Relaxed structures: Fm-3m Rh(110) on I-42d CuGaS2(110)

4 cells of Rh(110) on 1 of CuGaS2(110), with [1-11] along [1-11]; the film is strained by −1.1% and −2.5% in the plane and +1.4% along its normal. The learned potential PET-MAD placed the film on the substrate, for up to three pairs of terminations. DFT then relaxed up to 6 Å on each side of the interface, with the rest of the substrate held and the rest of the film rigid, and the same atoms of each slab alone.

The interface (Cu12Ga12Rh36S24), relaxed in r2SCAN+rVV10:
84
Lattice="6.4373 0 0 -2.0646 6.0972 0 0 0 48" pbc="T T F"
S 3.248 2.337 7.29
S -1.048 5.406 7.614
Ga 2.928 0.373 8.135
Cu 5.068 3.237 8.143
Cu 2.353 2.87 9.312
S 0.088 2.283 9.522
S 2.195 5.25 9.49
Ga 4.312 6.092 9.487
S 3.263 2.287 11.356
Ga -1.013 3.061 11.366
S -1.018 5.346 11.373
Cu 1.143 6.093 11.351
Cu 0 0 13.242
S 0.029 2.285 13.244
Ga 2.186 3.049 13.242
S 2.218 5.337 13.24
Ga 3.219 0 15.118
S 3.25 2.288 15.12
Cu -1.032 3.049 15.118
S -1.003 5.334 15.116
Ga 0 0 16.994
S 0.031 2.288 16.992
Cu 2.186 3.049 16.994
S 2.216 5.334 16.995
Cu 3.219 0 18.869
S 3.248 2.285 18.868
Ga -1.032 3.049 18.869
S -1.001 5.337 18.871
Cu 0 0 20.745
S 0.029 2.285 20.747
Ga 2.186 3.049 20.745
S 2.218 5.337 20.744
Ga 3.219 0 22.621
S 3.25 2.288 22.623
Cu -1.032 3.049 22.621
S -1.003 5.334 22.619
Ga 0.014 0.009 24.503
S 0.042 2.29 24.461
Cu 2.19 3.029 24.526
S 2.241 5.307 24.467
Cu 3.212 0.019 26.263
Ga 5.323 3.049 26.266
S 3.207 2.292 26.446
S -1.013 5.35 26.387
Cu 6.346 0.118 28.233
S -0.015 2.397 28.165
S 2.139 5.451 28.193
Ga 3.157 2.403 28.824
Rh 3.172 0.114 30.012
Rh 5.34 3.12 30.023
Rh 3.188 4.63 30.009
Rh 1.047 1.636 30.052
Rh -1.077 5.425 31.291
Rh 5.302 0.855 31.41
Rh 3.185 2.381 31.426
Rh 1.042 3.917 31.423
Rh 3.142 0.094 32.721
Rh 1.018 1.613 32.7
Rh 5.332 3.152 32.714
Rh 3.21 4.675 32.703
Rh 5.302 0.857 34.095
Rh 3.178 2.382 34.105
Rh 1.052 3.907 34.096
Rh -1.076 5.43 34.075
Rh 3.146 0.095 35.449
Rh 1.021 1.62 35.449
Rh 5.332 3.144 35.449
Rh 3.207 4.668 35.449
Rh 5.302 0.858 36.756
Rh 3.176 2.382 36.756
Rh 1.051 3.906 36.756
Rh -1.075 5.431 36.756
Rh 3.146 0.097 38.135
Rh 1.02 1.622 38.135
Rh 5.332 3.146 38.135
Rh 3.207 4.67 38.135
Rh 5.303 0.859 39.508
Rh 3.177 2.383 39.508
Rh 1.052 3.907 39.508
Rh -1.074 5.431 39.508
Rh 3.149 0.093 40.742
Rh 1.024 1.617 40.742
Rh 5.336 3.142 40.742
Rh 3.21 4.666 40.742

The strained slab of Fm-3m Rh(110) alone (Rh36), relaxed in r2SCAN+rVV10:
36
Lattice="6.4373 0 0 -2.0646 6.0972 0 0 0 24" pbc="T T F"
Rh 3.156 0.084 6.694
Rh 1.03 1.608 6.694
Rh 5.342 3.133 6.694
Rh 3.216 4.657 6.694
Rh 5.309 0.849 7.932
Rh 3.183 2.373 7.932
Rh 1.058 3.898 7.932
Rh -1.068 5.422 7.932
Rh 3.151 0.088 9.299
Rh 1.026 1.612 9.299
Rh 5.338 3.136 9.299
Rh 3.212 4.661 9.299
Rh 5.308 0.849 10.678
Rh 3.183 2.373 10.678
Rh 1.057 3.898 10.678
Rh -1.068 5.422 10.678
Rh 3.152 0.086 12.012
Rh 1.027 1.61 12.012
Rh 5.339 3.135 12.012
Rh 3.213 4.659 12.012
Rh 5.308 0.849 13.319
Rh 3.183 2.373 13.319
Rh 1.057 3.897 13.319
Rh -1.068 5.422 13.319
Rh 3.152 0.088 14.698
Rh 1.027 1.613 14.698
Rh 5.338 3.137 14.698
Rh 3.213 4.661 14.698
Rh 5.309 0.849 16.071
Rh 3.184 2.374 16.071
Rh 1.058 3.898 16.071
Rh -1.067 5.422 16.071
Rh 3.156 0.084 17.306
Rh 1.03 1.608 17.306
Rh 5.342 3.133 17.306
Rh 3.216 4.657 17.306
